Relaxed structures from a DFT study of F on O's site next to N on O's site in Al2O3 (C2/m)

They can include metastable forms and reference structures, such as a clean host or a free molecule. Learned potentials proposed many of the starting structures, and made any amorphous part.

A periodic cell (Al76FNO112, charge -2), relaxed in DD-r2SCAN (33.2% exact exchange):
190
Lattice="1.3586 11.5454 -5.41 -10.3475 5.7727 -5.41 3.1359 7.2159 10.82" pbc="T T T"
Al -8.334 14.424 -9.216
Al -8.328 17.305 -9.218
O -7.911 11.546 -7.515
O -7.92 14.431 -7.531
O -7.93 17.318 -7.528
Al -5.17 12.972 -7.026
Al -5.125 15.872 -6.997
O -4.236 14.401 -6.754
O -4.235 11.532 -6.728
Al -8.249 10.107 -6.391
Al -8.25 12.991 -6.39
Al -2.402 14.425 -6.405
Al -8.234 15.872 -6.402
O -6.435 10.1 -5.775
O -0.581 11.53 -5.773
O -6.435 12.985 -5.772
O -6.436 15.873 -5.786
O -6.439 18.766 -5.779
O -8.39 14.448 -5.057
O -2.588 15.719 -5.121
O -8.389 8.636 -5.046
O -2.567 10.1 -5.047
O -8.418 11.545 -5.043
O -2.563 12.947 -5.046
Al -6.589 5.768 -4.418
Al -6.59 8.659 -4.421
Al -0.745 10.102 -4.422
Al -6.605 11.556 -4.426
Al -0.741 12.992 -4.432
Al -6.569 14.452 -4.422
Al -6.615 17.323 -4.413
Al -6.573 20.191 -4.412
O -4.773 8.674 -4.116
O 1.087 10.094 -4.097
O -4.78 11.568 -4.098
O 1.097 12.973 -4.093
O -4.765 14.475 -4.086
O -4.868 17.32 -4.123
Al -3.849 7.225 -3.827
Al -3.852 10.123 -3.814
Al -3.848 13.026 -3.812
Al -3.778 15.957 -3.793
F -2.627 17.319 -3.481
O -6.893 4.328 -3.291
O -6.893 7.211 -3.289
O -1.047 8.664 -3.295
O -6.915 10.109 -3.305
O -1.043 11.543 -3.295
O -6.916 12.998 -3.301
O -1.047 14.428 -3.302
O -6.951 15.871 -3.284
O -6.946 18.771 -3.278
O -6.908 21.649 -3.291
O -3.446 4.303 -2.154
O -3.446 7.242 -2.157
O -3.455 10.117 -2.125
O -3.468 12.978 -2.11
O -3.588 15.798 -2.042
O -3.588 18.838 -2.044
Al -0.645 2.895 -1.593
Al -0.683 5.776 -1.55
Al -6.49 7.212 -1.583
Al -0.642 8.661 -1.599
Al -6.532 10.106 -1.608
Al -0.649 11.555 -1.6
Al -6.544 12.979 -1.604
Al -0.656 14.458 -1.604
Al -6.51 15.871 -1.598
Al -6.502 18.774 -1.594
Al -6.533 21.67 -1.596
O 0.302 4.327 -1.334
O -5.551 5.771 -1.322
O 0.301 7.225 -1.338
O -5.596 8.681 -1.345
O 0.29 10.112 -1.324
O -5.603 11.546 -1.317
O 0.278 13.002 -1.319
O -5.632 14.406 -1.273
O 0.301 15.865 -1.26
O -5.609 17.32 -1.281
O -5.624 20.24 -1.272
Al -3.688 5.773 -0.995
Al -3.76 8.664 -1
Al -3.768 11.542 -0.986
Al 2.106 12.994 -0.985
Al -3.798 14.406 -0.961
Al -3.759 17.318 -0.995
Al -3.792 20.23 -0.963
O -1.92 2.821 -0.374
O -1.918 8.727 -0.378
O -7.794 10.106 -0.356
O -1.932 11.563 -0.367
O -1.943 14.421 -0.364
O -1.933 17.316 -0.413
N -1.953 5.774 -0.278
O -7.805 12.981 -0.349
O -3.946 7.374 0.287
O -3.918 10.144 0.359
O 1.937 11.552 0.358
O -3.923 12.986 0.37
O 1.952 14.428 0.371
O -3.916 15.866 0.4
O -3.92 18.762 0.399
O -3.918 21.657 0.369
Al -2.066 4.341 0.943
Al -2.061 7.212 0.938
Al -2.094 15.88 0.949
Al -2.098 18.746 0.947
Al -2.091 10.102 0.973
Al -7.955 11.542 0.994
Al -2.091 12.993 0.977
O -0.225 4.28 1.31
O -0.221 7.27 1.314
O -6.122 8.622 1.325
O -0.255 10.115 1.32
O -6.13 11.53 1.321
O -0.263 12.995 1.314
O -6.129 14.425 1.336
O -0.275 15.869 1.325
O -6.126 17.312 1.334
O -0.281 18.763 1.32
O -6.127 20.2 1.325
Al 0.688 2.859 1.611
Al 0.611 5.774 1.599
Al -5.136 7.137 1.615
Al 0.703 8.687 1.614
Al -5.2 10.068 1.595
Al 0.666 11.556 1.605
Al -5.203 12.974 1.604
Al 0.668 14.437 1.598
Al -5.194 15.871 1.615
Al 0.643 17.318 1.589
Al -5.198 18.755 1.62
O -2.405 8.665 2.104
O -2.398 11.55 2.11
O -2.404 14.427 2.108
O -2.398 17.311 2.099
O -2.414 20.194 2.099
O 1.08 2.879 3.303
O 1.055 5.773 3.295
O 1.079 8.669 3.314
O -4.817 10.117 3.298
O 1.053 11.549 3.301
O -4.795 12.988 3.296
O 1.05 14.435 3.298
O -4.781 15.872 3.304
O 1.042 17.315 3.291
O 1.044 20.187 3.291
Al -1.964 5.771 3.604
Al -2.017 8.633 3.803
Al -2.012 11.533 3.805
Al -2.015 14.422 3.799
Al -2.026 17.308 3.795
O -1.061 7.226 4.149
O -1.084 10.09 4.091
O -6.943 11.558 4.102
O -1.082 12.981 4.091
O -6.923 14.433 4.096
O -1.092 15.868 4.094
Al 0.741 4.328 4.431
Al 0.735 7.215 4.431
Al 0.743 10.103 4.433
Al -5.113 11.549 4.419
Al 0.746 12.99 4.426
Al -5.103 14.432 4.425
Al 0.732 15.877 4.424
Al 0.727 18.759 4.428
O -3.306 8.668 5.041
O -3.296 11.543 5.043
O -3.29 14.421 5.045
O 2.555 10.107 5.062
O 2.552 12.995 5.055
O 2.54 15.888 5.053
O 0.588 5.773 5.79
O 0.587 8.669 5.79
O 0.58 11.548 5.769
O -5.267 12.982 5.775
O 0.577 14.434 5.767
Al 2.396 8.664 6.404
Al -3.455 10.093 6.396
Al 2.399 11.55 6.414
Al 2.394 14.424 6.414
O -1.634 10.098 6.704
O -1.632 12.991 6.701
Al -0.708 8.657 7.009
Al -0.709 11.544 6.995
O 2.086 7.218 7.534
O 2.089 10.1 7.533
O 2.096 12.988 7.536
Al 2.477 7.229 9.226

A periodic cell (Al76FNO112, charge +1, net moment 1 μB), relaxed in r2SCAN:
190
Lattice="1.3651 11.64 -5.4524 -10.4439 5.82 -5.4524 3.1743 7.275 10.9047" pbc="T T T"
Al -8.41 17.439 -9.293
O -8.033 11.632 -7.579
O -8.021 14.545 -7.584
O -8.009 17.457 -7.584
Al -5.206 13.094 -7.061
Al -5.214 16.008 -7.063
O -4.266 11.64 -6.779
O -4.271 14.554 -6.774
Al -2.445 14.518 -6.484
Al -8.318 10.181 -6.437
Al -8.327 13.095 -6.447
Al -8.327 16.005 -6.449
O -6.493 10.185 -5.815
O -0.592 11.632 -5.821
O -6.496 13.099 -5.817
O -6.502 16.004 -5.814
O -6.501 18.917 -5.812
O -8.471 8.717 -5.093
O -2.581 10.18 -5.092
O -8.473 11.655 -5.09
O -2.584 13.09 -5.099
O -8.494 14.55 -5.083
O -2.572 16.027 -5.056
Al -6.654 5.82 -4.454
Al -6.646 8.728 -4.454
Al -0.749 10.17 -4.464
Al -6.645 11.643 -4.454
Al -0.75 13.051 -4.459
Al -6.661 14.551 -4.454
Al -6.663 17.463 -4.453
Al -6.658 20.371 -4.454
O -4.808 8.729 -4.123
O 1.089 10.171 -4.129
O -4.809 11.643 -4.131
O 1.09 13.069 -4.128
O -4.816 14.548 -4.13
O -4.819 17.465 -4.127
Al -3.872 7.273 -3.834
Al -3.872 10.187 -3.846
Al -3.871 13.096 -3.844
Al -3.898 16.005 -3.833
O -6.973 4.365 -3.317
O -6.972 7.276 -3.318
O -1.07 8.722 -3.327
O -6.968 10.187 -3.32
O -1.074 11.623 -3.32
O -6.972 13.096 -3.318
O -1.092 14.538 -3.343
O -6.973 16.007 -3.32
O -6.977 18.918 -3.318
O -6.973 21.827 -3.322
O -3.479 4.367 -2.116
O -3.477 7.276 -2.118
O -3.475 10.195 -2.138
O -3.465 13.104 -2.136
O -3.452 16.021 -2.136
O -3.453 18.906 -2.133
Al -0.673 5.822 -1.593
Al -6.579 7.278 -1.61
Al -0.646 8.738 -1.635
Al -6.564 10.191 -1.614
Al -0.665 11.639 -1.613
Al -6.562 13.101 -1.612
Al -0.679 14.539 -1.634
Al -6.576 16.007 -1.612
Al -6.576 18.916 -1.61
Al -6.566 21.819 -1.614
Al -0.63 17.47 -1.473
O 0.28 16.003 -1.396
O -5.639 5.823 -1.312
O 0.263 7.274 -1.304
O -5.633 8.73 -1.319
O 0.278 10.189 -1.325
O -5.626 11.645 -1.325
O 0.27 13.098 -1.337
O -5.624 14.559 -1.33
O -5.634 17.461 -1.324
O -5.625 20.364 -1.328
O 0.246 4.361 -1.235
Al -3.813 5.827 -0.99
Al -3.802 8.753 -1.015
Al -3.788 11.652 -1.002
Al 2.112 13.09 -0.994
Al -3.786 14.557 -0.998
Al -3.804 17.463 -0.989
Al -3.786 20.37 -0.996
O -1.977 2.875 -0.409
O -1.953 8.749 -0.395
O -7.856 10.189 -0.365
O -1.957 11.646 -0.365
O -7.855 13.1 -0.362
O -1.953 14.562 -0.37
O -1.971 5.834 -0.314
O -1.966 17.46 -0.345
O -3.926 7.267 0.398
O -3.944 10.185 0.361
O 1.952 11.645 0.365
O -3.944 13.102 0.362
O 1.951 14.56 0.358
O -3.949 16.009 0.364
O -3.95 18.912 0.368
O -3.945 21.819 0.364
Al -2.129 4.238 0.866
Al -2.081 7.385 0.888
Al -2.119 10.223 0.997
Al -8.015 11.64 0.999
Al -2.115 13.106 0.997
Al -2.125 16.004 1.013
Al -2.127 18.922 1.016
N -0.31 4.375 1.326
O -0.296 7.293 1.346
O -6.18 8.735 1.324
O -0.281 10.2 1.322
O -6.175 11.641 1.324
O -0.276 13.103 1.32
O -6.177 14.548 1.323
O -0.272 16.013 1.298
O -6.185 17.457 1.334
O -0.278 18.904 1.308
O -6.182 20.364 1.327
Al 0.699 2.866 1.614
Al 0.708 5.865 1.624
Al -5.253 7.282 1.618
Al 0.661 8.753 1.617
Al -5.238 10.188 1.612
Al 0.663 11.652 1.615
Al -5.236 13.095 1.612
Al 0.663 14.556 1.61
Al -5.243 16.003 1.612
Al 0.673 17.459 1.621
Al -5.246 18.91 1.615
Al -5.238 21.815 1.61
O -2.424 8.732 2.113
O -2.437 11.653 2.136
O -2.431 14.555 2.136
O -2.437 17.461 2.14
O -2.433 20.373 2.136
F -2.48 5.862 2.241
O 1.077 2.902 3.326
O 1.079 5.836 3.333
O 1.068 8.737 3.32
O -4.827 10.18 3.318
O 1.066 11.643 3.322
O -4.831 13.092 3.319
O 1.063 14.55 3.318
O -4.856 16.009 3.322
O 1.068 17.454 3.322
O 1.055 20.353 3.303
Al -2.04 8.746 3.829
Al -2.031 11.647 3.844
Al -2.024 14.55 3.844
Al -2.027 17.458 3.845
O -1.088 7.289 4.107
O -1.093 10.188 4.123
O -6.99 11.632 4.126
O -1.089 13.096 4.132
O -6.99 14.538 4.131
O -1.087 16.005 4.127
Al 0.775 4.362 4.452
Al 0.769 7.289 4.463
Al 0.749 10.191 4.458
Al -5.149 11.637 4.454
Al 0.749 13.096 4.458
Al -5.146 14.543 4.455
Al 0.753 15.999 4.457
Al 0.747 18.903 4.452
O -3.319 8.724 5.087
O 2.58 10.185 5.09
O -3.32 11.637 5.091
O 2.581 13.093 5.096
O -3.316 14.547 5.088
O 2.584 15.998 5.084
O 0.585 5.821 5.809
O 0.591 8.727 5.813
O 0.591 11.637 5.824
O -5.309 13.089 5.818
O 0.593 14.544 5.822
Al 2.428 8.728 6.449
Al 2.421 11.638 6.45
Al 2.424 14.541 6.449
Al -3.481 10.189 6.45
O -1.639 10.185 6.78
O -1.638 13.095 6.788
Al -0.708 8.723 7.049
Al -0.701 11.64 7.072
O 2.106 7.273 7.584
O 2.114 10.185 7.587
O 2.109 13.086 7.605
Al 2.515 7.264 9.291
Al 2.526 10.165 9.282

A periodic cell (Al76FNO112), relaxed in r2SCAN:
190
Lattice="1.3651 11.64 -5.4524 -10.4439 5.82 -5.4524 3.1743 7.275 10.9047" pbc="T T T"
Al -8.408 14.548 -9.294
Al -8.41 17.455 -9.293
O -7.999 11.638 -7.586
O -7.999 14.553 -7.588
O -8.006 17.462 -7.587
Al -5.218 13.088 -7.062
Al -5.189 16.01 -7.059
O -4.275 11.635 -6.775
O -4.281 14.537 -6.771
Al -8.327 10.182 -6.452
Al -8.328 13.094 -6.454
Al -2.447 14.534 -6.459
Al -8.318 16.006 -6.453
O -6.503 10.182 -5.811
O -0.59 11.63 -5.818
O -6.505 13.091 -5.813
O -6.492 16.008 -5.816
O -6.491 18.916 -5.813
O -8.487 8.723 -5.082
O -2.586 10.182 -5.086
O -8.495 11.638 -5.088
O -2.585 13.079 -5.089
O -8.488 14.555 -5.086
O -2.599 15.948 -5.059
Al -6.652 5.819 -4.451
Al -0.748 10.18 -4.462
Al -6.665 11.641 -4.453
Al -0.748 13.076 -4.462
Al -6.664 14.55 -4.454
Al -6.654 17.462 -4.456
Al -6.66 20.372 -4.45
Al -6.659 8.729 -4.449
O -4.82 8.735 -4.136
O 1.095 10.182 -4.131
O -4.823 11.642 -4.129
O 1.096 13.09 -4.131
O -4.832 14.541 -4.118
O -4.816 17.462 -4.119
Al -3.883 7.278 -3.841
Al -3.883 10.188 -3.843
Al -3.88 13.093 -3.844
Al -3.892 15.994 -3.838
O -1.045 14.565 -3.352
O -6.961 4.364 -3.316
O -6.964 7.272 -3.313
O -1.064 8.732 -3.329
O -6.979 10.188 -3.317
O -1.063 11.635 -3.321
O -6.984 13.096 -3.316
O -6.977 16.008 -3.32
O -6.976 18.916 -3.317
O -6.981 21.83 -3.317
O -3.504 4.337 -2.138
O -3.502 7.302 -2.137
O -3.487 10.199 -2.137
O -3.47 13.103 -2.137
O -3.467 16.014 -2.132
O -3.466 18.907 -2.131
Al -0.683 5.818 -1.568
Al -6.554 7.27 -1.604
Al -0.64 8.733 -1.633
Al -6.575 10.195 -1.612
Al -0.658 11.64 -1.614
Al -6.568 13.102 -1.613
Al -0.67 14.546 -1.639
Al -6.577 16.008 -1.612
Al -6.574 18.917 -1.61
Al -6.569 21.823 -1.611
Al -0.622 17.461 -1.446
O 0.296 4.351 -1.332
O -5.611 5.82 -1.308
O 0.296 7.285 -1.333
O -5.644 8.743 -1.318
O 0.287 10.191 -1.332
O -5.633 11.648 -1.324
O 0.276 13.1 -1.334
O -5.63 14.557 -1.326
O 0.281 15.996 -1.326
O -5.636 17.461 -1.324
O -5.628 20.368 -1.327
Al -3.732 5.819 -0.989
Al -3.81 8.744 -1.006
Al -3.79 11.648 -1
Al 2.121 13.093 -0.996
Al -3.787 14.555 -0.998
Al -3.805 17.461 -0.992
Al -3.786 20.367 -0.997
O -1.949 2.854 -0.401
O -1.947 8.784 -0.402
O -7.863 10.194 -0.36
O -1.953 11.651 -0.369
O -7.859 13.097 -0.363
O -1.952 14.558 -0.373
N -1.962 5.819 -0.28
O -1.971 17.459 -0.331
O -3.963 7.332 0.393
O -3.947 10.202 0.362
O 1.959 11.646 0.363
O -3.945 13.102 0.362
O 1.958 14.554 0.366
O -3.949 16.003 0.367
O -3.952 18.913 0.368
O -3.942 21.822 0.362
Al -2.069 4.292 0.829
Al -2.068 7.347 0.829
Al -2.112 10.202 0.989
Al -8.02 11.641 1.001
Al -2.111 13.097 0.99
Al -2.126 16 1.016
Al -2.13 18.917 1.016
O -6.194 8.743 1.336
O -0.269 10.192 1.32
O -6.179 11.643 1.327
O -0.272 13.098 1.32
O -6.179 14.547 1.324
O -0.275 16.011 1.32
O -6.177 17.456 1.322
O -0.279 18.902 1.316
O -6.175 20.372 1.321
O -0.28 4.355 1.373
O -0.279 7.286 1.372
Al 0.672 2.902 1.623
Al 0.657 5.82 1.607
Al -5.256 7.288 1.615
Al 0.672 8.739 1.621
Al -5.238 10.188 1.61
Al 0.669 11.645 1.612
Al -5.237 13.095 1.612
Al 0.663 14.553 1.611
Al -5.242 16.002 1.615
Al 0.672 17.459 1.629
Al -5.248 18.913 1.618
O -2.41 8.715 2.099
O -2.429 11.644 2.13
O -2.428 14.546 2.134
O -2.44 17.456 2.145
O -2.433 20.37 2.131
F -2.509 5.82 2.323
O 1.078 2.906 3.328
O 1.063 5.821 3.321
O 1.076 8.739 3.327
O -4.828 10.18 3.316
O 1.066 11.643 3.321
O -4.829 13.09 3.318
O 1.062 14.55 3.319
O -4.827 15.996 3.319
O 1.065 17.456 3.329
O 1.047 20.354 3.314
Al -2.038 8.734 3.813
Al -2.029 11.64 3.838
Al -2.03 14.546 3.844
Al -2.036 17.454 3.851
O -1.085 7.286 4.124
O -1.093 10.182 4.116
O -6.99 11.636 4.125
O -1.09 13.093 4.127
O -6.985 14.539 4.122
O -1.092 16.001 4.128
Al 0.767 4.362 4.455
Al 0.767 7.283 4.454
Al 0.749 10.19 4.46
Al -5.148 11.637 4.454
Al 0.749 13.096 4.459
Al -5.148 14.545 4.457
Al 0.75 15.999 4.463
Al 0.743 18.909 4.46
O -3.32 8.72 5.078
O 2.58 10.186 5.089
O -3.319 11.636 5.086
O 2.58 13.096 5.09
O -3.321 14.546 5.09
O 2.582 16.002 5.086
O 0.585 5.823 5.816
O 0.59 8.726 5.817
O 0.589 11.639 5.818
O -5.307 13.09 5.818
O 0.59 14.549 5.82
Al 2.423 8.731 6.448
Al -3.478 10.186 6.447
Al 2.422 11.645 6.46
Al 2.424 14.541 6.46
O -1.642 10.177 6.763
O -1.639 13.094 6.77
Al -0.708 8.723 7.058
Al -0.709 11.635 7.063
O 2.105 7.274 7.585
O 2.109 10.18 7.578
O 2.123 13.093 7.596
Al 2.513 7.27 9.292
Al 2.533 10.179 9.274

A periodic cell (Al76FNO112, charge -2), relaxed in r2SCAN:
190
Lattice="1.3651 11.64 -5.4524 -10.4439 5.82 -5.4524 3.1743 7.275 10.9047" pbc="T T T"
Al -8.418 14.543 -9.288
Al -8.412 17.448 -9.291
O -7.99 11.641 -7.575
O -7.999 14.55 -7.59
O -8.008 17.461 -7.587
Al -5.22 13.079 -7.08
Al -5.177 16.002 -7.052
O -4.279 11.627 -6.78
O -4.28 14.52 -6.806
Al -2.43 14.544 -6.457
Al -8.313 16.003 -6.453
Al -8.328 10.19 -6.443
Al -8.329 13.098 -6.442
O -6.497 10.182 -5.822
O -0.592 11.625 -5.818
O -6.498 13.091 -5.818
O -6.499 16.003 -5.832
O -6.502 18.92 -5.824
O -2.617 15.848 -5.161
O -8.468 8.708 -5.085
O -2.594 10.183 -5.086
O -8.495 11.64 -5.083
O -2.59 13.053 -5.085
O -8.468 14.566 -5.096
Al -6.651 5.815 -4.451
Al -6.652 8.73 -4.454
Al -0.756 10.185 -4.455
Al -6.666 11.651 -4.46
Al -0.752 13.099 -4.465
Al -6.63 14.57 -4.455
Al -6.675 17.465 -4.445
Al -6.634 20.357 -4.445
O -4.912 17.462 -4.155
O -4.819 8.745 -4.148
O 1.092 10.178 -4.13
O -4.826 11.662 -4.131
O 1.102 13.08 -4.125
O -4.811 14.592 -4.119
Al -3.888 7.284 -3.857
Al -3.891 10.205 -3.844
Al -3.887 13.131 -3.842
Al -3.816 16.086 -3.823
F -2.647 17.461 -3.502
O -6.956 4.363 -3.317
O -6.957 7.27 -3.315
O -1.059 8.735 -3.319
O -6.978 10.191 -3.331
O -1.055 11.638 -3.32
O -6.979 13.104 -3.327
O -1.06 14.547 -3.328
O -7.013 16.002 -3.309
O -7.008 18.925 -3.303
O -6.972 21.827 -3.316
O -3.478 4.339 -2.171
O -3.478 7.301 -2.174
O -3.488 10.199 -2.142
O -3.501 13.084 -2.127
O -3.623 15.927 -2.058
O -3.623 18.994 -2.06
Al -0.651 2.919 -1.605
Al -0.691 5.824 -1.56
Al -6.547 7.27 -1.596
Al -0.647 8.733 -1.611
Al -6.59 10.188 -1.62
Al -0.654 11.651 -1.613
Al -6.602 13.085 -1.616
Al -0.662 14.578 -1.617
Al -6.568 16.001 -1.61
Al -6.56 18.927 -1.606
Al -6.591 21.847 -1.608
O -5.646 8.751 -1.355
O 0.303 4.363 -1.342
O -5.601 5.818 -1.333
O 0.301 7.285 -1.347
O 0.291 10.196 -1.333
O -5.653 11.64 -1.326
O 0.279 13.11 -1.328
O -5.683 14.523 -1.282
O 0.302 15.997 -1.273
O -5.659 17.462 -1.291
O -5.675 20.406 -1.281
Al -3.72 5.821 -1.004
Al -3.794 8.735 -1.009
Al -3.802 11.636 -0.995
Al 2.123 13.1 -0.995
Al -3.833 14.524 -0.97
Al -3.794 17.46 -1.004
Al -3.827 20.396 -0.972
O -1.938 2.845 -0.377
O -1.935 8.797 -0.382
O -7.864 10.189 -0.359
O -1.95 11.657 -0.371
O -7.875 13.087 -0.351
O -1.961 14.54 -0.367
O -1.953 17.458 -0.416
N -1.972 5.822 -0.281
O -3.981 7.434 0.289
O -3.952 10.227 0.362
O 1.956 11.647 0.362
O -3.957 13.092 0.373
O 1.97 14.547 0.374
O -3.95 15.995 0.404
O -3.954 18.916 0.403
O -3.952 21.835 0.372
Al -2.077 7.267 0.947
Al -2.082 4.38 0.952
Al -2.108 10.184 0.981
Al -8.024 11.637 1.003
Al -2.108 13.099 0.987
Al -2.112 16.01 0.959
Al -2.116 18.9 0.957
O -0.225 4.319 1.322
O -0.221 7.325 1.325
O -6.175 8.693 1.335
O -0.256 10.197 1.329
O -6.183 11.625 1.33
O -0.264 13.1 1.324
O -6.182 14.544 1.346
O -0.276 15.998 1.333
O -6.179 17.455 1.343
O -0.282 18.917 1.329
O -6.18 20.366 1.336
Al 0.693 2.884 1.624
Al 0.625 5.821 1.613
Al -5.18 7.197 1.628
Al 0.708 8.757 1.626
Al -5.246 10.151 1.607
Al 0.672 11.65 1.617
Al -5.249 13.081 1.616
Al 0.674 14.555 1.61
Al -5.24 16.001 1.628
Al 0.649 17.46 1.601
Al -5.244 18.91 1.632
O -2.424 8.736 2.12
O -2.417 11.644 2.127
O -2.422 14.545 2.125
O -2.416 17.452 2.116
O -2.432 20.36 2.117
O 1.092 2.903 3.328
O 1.071 5.82 3.321
O 1.091 8.74 3.339
O -4.857 10.2 3.323
O 1.065 11.643 3.326
O -4.835 13.095 3.321
O 1.062 14.553 3.323
O -4.821 16.002 3.329
O 1.053 17.457 3.316
O 1.056 20.353 3.316
Al -1.981 5.819 3.629
Al -2.03 8.702 3.832
Al -2.025 11.627 3.834
Al -2.027 14.54 3.829
Al -2.038 17.45 3.825
O -1.09 10.172 4.123
O -7 11.653 4.134
O -1.088 13.087 4.123
O -6.98 14.551 4.129
O -1.097 15.998 4.127
O -1.066 7.283 4.178
Al 0.752 4.363 4.464
Al 0.745 7.274 4.464
Al 0.753 10.186 4.466
Al -5.154 11.644 4.452
Al 0.757 13.096 4.458
Al -5.144 14.551 4.458
Al 0.743 16.007 4.456
Al 0.738 18.913 4.461
O -3.33 8.739 5.08
O 2.581 10.19 5.101
O -3.321 11.637 5.081
O 2.579 13.102 5.094
O -3.314 14.539 5.083
O 2.566 16.019 5.092
O 0.599 5.82 5.835
O 0.598 8.74 5.835
O 0.591 11.643 5.815
O -5.307 13.088 5.821
O 0.588 14.552 5.813
Al -3.478 10.176 6.448
Al 2.423 8.735 6.456
Al 2.426 11.645 6.466
Al 2.421 14.542 6.466
O -1.642 10.18 6.756
O -1.64 13.097 6.753
Al -0.709 11.639 7.049
Al -0.709 8.728 7.064
O 2.112 7.277 7.594
O 2.115 10.183 7.593
O 2.123 13.095 7.597
Al 2.51 7.288 9.299
